Relaxed crystal structures

Cu3GaS4 (I-42m), relaxed in r2SCAN+rVV10:
{"group": "I-42m", "cell": {"a": 5.19, "c": 10.532}, "sites": [["Cu", "2a", 0, 0, 0], ["Cu", "4d", 0, 0.5, 0.25], ["Ga", "2b", 0, 0, 0.5], ["S", "8i", 0.2472, 0.2472, 0.1263]]}

Cu3VS4 (I-42m), relaxed in r2SCAN+rVV10:
{"group": "I-42m", "cell": {"a": 5.22, "c": 10.285}, "sites": [["Cu", "2a", 0, 0, 0], ["Cu", "4d", 0, 0.5, 0.25], ["V", "2b", 0, 0, 0.5], ["S", "8i", 0.2578, 0.2578, 0.1227]]}

Cu3TiS4 (I-42m), relaxed in r2SCAN+rVV10:
{"group": "I-42m", "cell": {"a": 5.255, "c": 10.538}, "sites": [["Cu", "2a", 0, 0, 0], ["Cu", "4d", 0, 0.5, 0.25], ["Ti", "2b", 0, 0, 0.5], ["S", "8i", 0.2492, 0.2492, 0.1256]]}
